Relaxed structures from a DFT study of Rh(EtCp) adsorbed on Rh(111) precovered with 3.0 I per nm²

They can include metastable forms and reference structures, such as a clean host or a free molecule. Learned potentials proposed many of the starting structures, and made any amorphous part.

A slab (C7H9I3Rh65), relaxed in rev-vdW-DF2 with the first 32 atoms held:
84
Lattice="10.7803 0 0 -5.3901 9.336 0 0 0 25" pbc="T T F"
Rh 0 1.556 6
Rh 2.695 1.556 6
Rh 5.39 1.556 6
Rh 8.085 1.556 6
Rh -1.347 3.89 6
Rh 1.347 3.89 6
Rh 4.043 3.89 6
Rh 6.738 3.89 6
Rh -2.695 6.224 6
Rh 0 6.224 6
Rh 2.695 6.224 6
Rh 5.39 6.224 6
Rh -4.043 8.558 6
Rh -1.348 8.558 6
Rh 1.348 8.558 6
Rh 4.043 8.558 6
Rh 1.347 0.778 8.2
Rh 4.043 0.778 8.2
Rh 6.738 0.778 8.2
Rh 9.433 0.778 8.2
Rh 0 3.112 8.2
Rh 2.695 3.112 8.2
Rh 5.39 3.112 8.2
Rh 8.085 3.112 8.2
Rh -1.347 5.446 8.2
Rh 1.347 5.446 8.2
Rh 4.043 5.446 8.2
Rh 6.738 5.446 8.2
Rh -2.695 7.78 8.2
Rh 0 7.78 8.2
Rh 2.695 7.78 8.2
Rh 5.39 7.78 8.2
Rh 8.091 4.649 10.349
Rh 2.693 0.004 10.377
Rh 5.411 0.001 10.369
Rh 8.085 0.003 10.382
Rh 10.778 0 10.405
Rh 1.341 2.338 10.371
Rh 4.038 2.324 10.376
Rh 6.735 2.333 10.366
Rh 9.432 2.324 10.382
Rh -0.005 4.675 10.38
Rh 2.686 4.674 10.385
Rh 5.387 4.667 10.365
Rh -4.042 7.013 10.366
Rh -1.349 7.004 10.353
Rh 1.336 7.006 10.375
Rh 4.032 7.007 10.369
Rh -1.366 3.916 12.506
Rh 4.031 3.913 12.508
Rh -2.766 6.19 12.512
Rh 5.388 6.219 12.528
Rh -1.359 8.623 12.523
Rh 1.302 8.563 12.547
Rh -0.019 1.551 12.576
Rh 2.695 1.559 12.586
Rh 5.357 1.555 12.567
Rh 8.095 1.565 12.575
Rh 1.32 3.933 12.572
Rh 6.72 3.92 12.564
Rh -0.073 6.246 12.593
Rh 2.679 6.189 12.558
Rh -4.014 8.522 12.569
Rh 4.082 8.567 12.566
Rh -1.85 7.268 14.54
I 2.713 7.744 14.714
I 1.318 2.39 14.754
I 6.732 2.356 14.752
H 5.799 5.549 15.238
H 5.861 7.955 15.992
H 0.147 5.966 16.198
C 5.649 5.818 16.298
C -0.753 6.571 16.29
C -0.804 8.006 16.337
H 0.044 8.683 16.271
H 2.829 0.063 16.407
H -2.376 5.017 16.372
C -2.093 6.066 16.392
C -2.989 7.182 16.44
C -2.177 8.381 16.396
H 4.567 5.857 16.483
C 6.304 7.158 16.614
H 6.063 5.008 16.917
H 6.092 7.437 17.665

A slab (C7H9I3Rh65), relaxed in rev-vdW-DF2 with the first 32 atoms held:
84
Lattice="10.7803 0 0 -5.3901 9.336 0 0 0 25" pbc="T T F"
Rh 0 1.556 6
Rh 2.695 1.556 6
Rh 5.39 1.556 6
Rh 8.085 1.556 6
Rh -1.347 3.89 6
Rh 1.347 3.89 6
Rh 4.043 3.89 6
Rh 6.738 3.89 6
Rh -2.695 6.224 6
Rh 0 6.224 6
Rh 2.695 6.224 6
Rh 5.39 6.224 6
Rh -4.043 8.558 6
Rh -1.348 8.558 6
Rh 1.348 8.558 6
Rh 4.043 8.558 6
Rh 1.347 0.778 8.2
Rh 4.043 0.778 8.2
Rh 6.738 0.778 8.2
Rh 9.433 0.778 8.2
Rh 0 3.112 8.2
Rh 2.695 3.112 8.2
Rh 5.39 3.112 8.2
Rh 8.085 3.112 8.2
Rh -1.347 5.446 8.2
Rh 1.347 5.446 8.2
Rh 4.043 5.446 8.2
Rh 6.738 5.446 8.2
Rh -2.695 7.78 8.2
Rh 0 7.78 8.2
Rh 2.695 7.78 8.2
Rh 5.39 7.78 8.2
Rh 2.695 0.005 10.384
Rh 5.414 0.003 10.371
Rh 8.088 0.003 10.382
Rh 1.346 2.338 10.37
Rh 4.043 2.33 10.375
Rh 6.735 2.334 10.367
Rh 9.429 2.328 10.37
Rh -0.002 4.671 10.382
Rh 2.692 4.673 10.385
Rh 5.381 4.661 10.388
Rh 8.084 4.653 10.352
Rh -4.041 7.005 10.366
Rh -1.348 7.002 10.35
Rh 1.338 7.005 10.376
Rh 4.035 7.003 10.371
Rh 5.391 9.329 10.393
Rh -0.011 1.552 12.531
Rh -1.35 3.901 12.512
Rh -2.76 6.193 12.515
Rh 2.675 6.209 12.55
Rh 5.397 6.227 12.532
Rh -1.356 8.616 12.518
Rh 1.305 8.561 12.547
Rh 2.672 1.526 12.566
Rh 5.378 1.545 12.568
Rh 8.114 1.567 12.574
Rh 1.276 3.925 12.565
Rh 4.046 3.921 12.555
Rh 6.732 3.92 12.564
Rh -0.075 6.243 12.591
Rh -4.016 8.539 12.575
Rh 4.096 8.575 12.569
Rh -1.834 7.269 14.544
I 2.604 3.125 14.73
I 2.728 7.758 14.717
I 6.788 2.357 14.756
H 5.825 5.569 15.249
H 5.882 7.972 16.014
H 0.179 6.008 16.215
H 0.058 8.725 16.242
C 5.678 5.833 16.31
C -0.725 6.608 16.3
C -0.785 8.043 16.323
H 2.836 0.089 16.37
H -2.334 5.043 16.417
C -2.06 6.095 16.416
C -2.964 7.205 16.449
C -2.161 8.41 16.38
H 4.596 5.87 16.5
C 6.33 7.174 16.629
H 6.097 5.021 16.924
H 6.121 7.448 17.682

A slab (C7H9I3Rh65), relaxed in rev-vdW-DF2 with the first 32 atoms held:
84
Lattice="10.7803 0 0 -5.3901 9.336 0 0 0 25" pbc="T T F"
Rh 0 1.556 6
Rh 2.695 1.556 6
Rh 5.39 1.556 6
Rh 8.085 1.556 6
Rh -1.347 3.89 6
Rh 1.347 3.89 6
Rh 4.043 3.89 6
Rh 6.738 3.89 6
Rh -2.695 6.224 6
Rh 0 6.224 6
Rh 2.695 6.224 6
Rh 5.39 6.224 6
Rh -4.043 8.558 6
Rh -1.348 8.558 6
Rh 1.348 8.558 6
Rh 4.043 8.558 6
Rh 1.347 0.778 8.2
Rh 4.043 0.778 8.2
Rh 6.738 0.778 8.2
Rh 9.433 0.778 8.2
Rh 0 3.112 8.2
Rh 2.695 3.112 8.2
Rh 5.39 3.112 8.2
Rh 8.085 3.112 8.2
Rh -1.347 5.446 8.2
Rh 1.347 5.446 8.2
Rh 4.043 5.446 8.2
Rh 6.738 5.446 8.2
Rh -2.695 7.78 8.2
Rh 0 7.78 8.2
Rh 2.695 7.78 8.2
Rh 5.39 7.78 8.2
Rh 8.084 4.652 10.35
Rh -1.349 7.003 10.349
Rh 2.693 0.006 10.384
Rh 5.413 0.005 10.368
Rh 8.088 0.003 10.382
Rh 1.345 2.339 10.371
Rh 4.042 2.331 10.375
Rh 6.735 2.334 10.366
Rh 9.429 2.328 10.371
Rh -0.003 4.672 10.382
Rh 2.691 4.674 10.385
Rh 5.38 4.662 10.387
Rh -4.043 7.006 10.367
Rh 1.337 7.005 10.376
Rh 4.034 7.003 10.372
Rh 5.389 9.33 10.394
Rh -0.011 1.551 12.531
Rh -1.352 3.903 12.511
Rh -2.761 6.192 12.513
Rh 5.395 6.227 12.532
Rh -1.357 8.619 12.512
Rh 1.3 8.563 12.545
Rh 2.671 1.528 12.566
Rh 5.378 1.547 12.566
Rh 8.113 1.568 12.575
Rh 1.273 3.926 12.565
Rh 4.044 3.923 12.555
Rh 6.731 3.921 12.563
Rh -0.085 6.248 12.595
Rh 2.672 6.21 12.55
Rh -4.011 8.536 12.586
Rh 4.095 8.574 12.572
Rh -1.926 7.329 14.545
I 2.601 3.13 14.729
I 2.699 7.761 14.717
I 6.789 2.365 14.757
H 5.772 5.569 15.256
H 5.775 7.977 16.01
H 0.113 6.128 16.23
H -0.068 8.84 16.232
C 5.619 5.835 16.317
C -0.804 6.707 16.309
C -0.897 8.142 16.319
H 2.693 0.146 16.351
H -2.379 5.108 16.437
C -2.128 6.165 16.427
C -3.056 7.254 16.45
C -2.28 8.477 16.371
H 4.536 5.847 16.505
C 6.239 7.191 16.63
H 6.055 5.035 16.934
H 6.023 7.466 17.681

A slab (C7H9I3Rh65), relaxed in rev-vdW-DF2 with the first 32 atoms held:
84
Lattice="10.7803 0 0 -5.3901 9.336 0 0 0 25" pbc="T T F"
Rh 0 1.556 6
Rh 2.695 1.556 6
Rh 5.39 1.556 6
Rh 8.085 1.556 6
Rh -1.347 3.89 6
Rh 1.347 3.89 6
Rh 4.043 3.89 6
Rh 6.738 3.89 6
Rh -2.695 6.224 6
Rh 0 6.224 6
Rh 2.695 6.224 6
Rh 5.39 6.224 6
Rh -4.043 8.558 6
Rh -1.348 8.558 6
Rh 1.348 8.558 6
Rh 4.043 8.558 6
Rh 1.347 0.778 8.2
Rh 4.043 0.778 8.2
Rh 6.738 0.778 8.2
Rh 9.433 0.778 8.2
Rh 0 3.112 8.2
Rh 2.695 3.112 8.2
Rh 5.39 3.112 8.2
Rh 8.085 3.112 8.2
Rh -1.347 5.446 8.2
Rh 1.347 5.446 8.2
Rh 4.043 5.446 8.2
Rh 6.738 5.446 8.2
Rh -2.695 7.78 8.2
Rh 0 7.78 8.2
Rh 2.695 7.78 8.2
Rh 5.39 7.78 8.2
Rh 8.077 0.006 10.384
Rh 10.774 -0.001 10.375
Rh 1.339 2.334 10.378
Rh 4.035 2.336 10.366
Rh 6.738 2.335 10.372
Rh 9.427 2.337 10.372
Rh -2.695 4.672 10.372
Rh 0 4.668 10.402
Rh 2.691 4.674 10.374
Rh 5.396 4.661 10.375
Rh -4.045 7.006 10.355
Rh -1.347 7.004 10.365
Rh 1.341 7.006 10.368
Rh 4.036 7.014 10.361
Rh -2.691 9.335 10.383
Rh -0.002 9.335 10.371
Rh 5.395 1.552 12.528
Rh 1.329 3.899 12.541
Rh 6.722 3.906 12.528
Rh -2.658 6.207 12.545
Rh 5.342 6.205 12.514
Rh -1.367 8.565 12.528
Rh 4.052 8.551 12.51
Rh -0.002 1.53 12.581
Rh 2.697 1.505 12.561
Rh 8.046 1.556 12.575
Rh -1.368 3.912 12.581
Rh 4.086 3.905 12.554
Rh -0.031 6.231 12.581
Rh 2.709 6.236 12.569
Rh -4.046 8.574 12.568
Rh 1.326 8.593 12.571
Rh 6.695 6.87 14.518
I 2.756 3.106 14.719
I 9.38 2.306 14.762
I 1.379 7.055 14.754
H -1.396 8.986 15.294
H 4.502 5.706 16.042
H 6.892 4.425 16.104
C 6.736 5.494 16.23
C 5.472 6.173 16.199
H 1.837 0.542 16.265
H -1.952 6.282 16.448
C -3.021 6.481 16.412
C 5.719 7.571 16.37
H 4.966 8.357 16.374
C -1.511 9.156 16.379
C -3.643 7.774 16.506
H 4.305 0.807 16.608
C -2.981 9.088 16.779
H -0.91 8.402 16.909
H -3.079 9.295 17.863

A slab (C7H9I3Rh65), relaxed in rev-vdW-DF2 with the first 32 atoms held:
84
Lattice="10.7803 0 0 -5.3901 9.336 0 0 0 25" pbc="T T F"
Rh 0 1.556 6
Rh 2.695 1.556 6
Rh 5.39 1.556 6
Rh 8.085 1.556 6
Rh -1.347 3.89 6
Rh 1.347 3.89 6
Rh 4.043 3.89 6
Rh 6.738 3.89 6
Rh -2.695 6.224 6
Rh 0 6.224 6
Rh 2.695 6.224 6
Rh 5.39 6.224 6
Rh -4.043 8.558 6
Rh -1.348 8.558 6
Rh 1.348 8.558 6
Rh 4.043 8.558 6
Rh 1.347 0.778 8.2
Rh 4.043 0.778 8.2
Rh 6.738 0.778 8.2
Rh 9.433 0.778 8.2
Rh 0 3.112 8.2
Rh 2.695 3.112 8.2
Rh 5.39 3.112 8.2
Rh 8.085 3.112 8.2
Rh -1.347 5.446 8.2
Rh 1.347 5.446 8.2
Rh 4.043 5.446 8.2
Rh 6.738 5.446 8.2
Rh -2.695 7.78 8.2
Rh 0 7.78 8.2
Rh 2.695 7.78 8.2
Rh 5.39 7.78 8.2
Rh 8.082 4.652 10.349
Rh -1.35 7.003 10.349
Rh 2.691 0.007 10.384
Rh 5.413 0.007 10.366
Rh 8.087 0.003 10.383
Rh 1.344 2.339 10.371
Rh 4.042 2.332 10.375
Rh 6.735 2.334 10.366
Rh 9.429 2.328 10.371
Rh -0.003 4.673 10.383
Rh 2.69 4.674 10.385
Rh 5.379 4.662 10.387
Rh -4.044 7.006 10.367
Rh 1.336 7.005 10.376
Rh 4.033 7.004 10.372
Rh 5.387 9.33 10.394
Rh -0.011 1.55 12.532
Rh -1.354 3.905 12.51
Rh -2.76 6.193 12.514
Rh 2.671 6.211 12.55
Rh 5.393 6.228 12.533
Rh -1.358 8.618 12.509
Rh 1.296 8.564 12.543
Rh 2.67 1.53 12.566
Rh 5.377 1.548 12.565
Rh 8.112 1.568 12.575
Rh 1.272 3.927 12.565
Rh 4.043 3.924 12.555
Rh 6.731 3.923 12.562
Rh -0.091 6.251 12.596
Rh -4.009 8.535 12.595
Rh 4.093 8.574 12.573
Rh -2.01 7.382 14.549
I 2.6 3.133 14.728
I 2.677 7.763 14.717
I 6.789 2.372 14.757
H 5.727 5.568 15.281
H 5.68 7.981 16.02
H 0.055 6.235 16.241
H -0.18 8.943 16.218
H 2.569 0.198 16.337
C 5.568 5.838 16.34
C -0.874 6.797 16.316
C -0.995 8.229 16.314
C -2.187 6.23 16.44
C -2.384 8.537 16.365
H -2.418 5.168 16.46
H 4.485 5.83 16.528
C -3.136 7.3 16.457
C 6.162 7.209 16.644
H 6.02 5.051 16.964
H 5.943 7.485 17.693
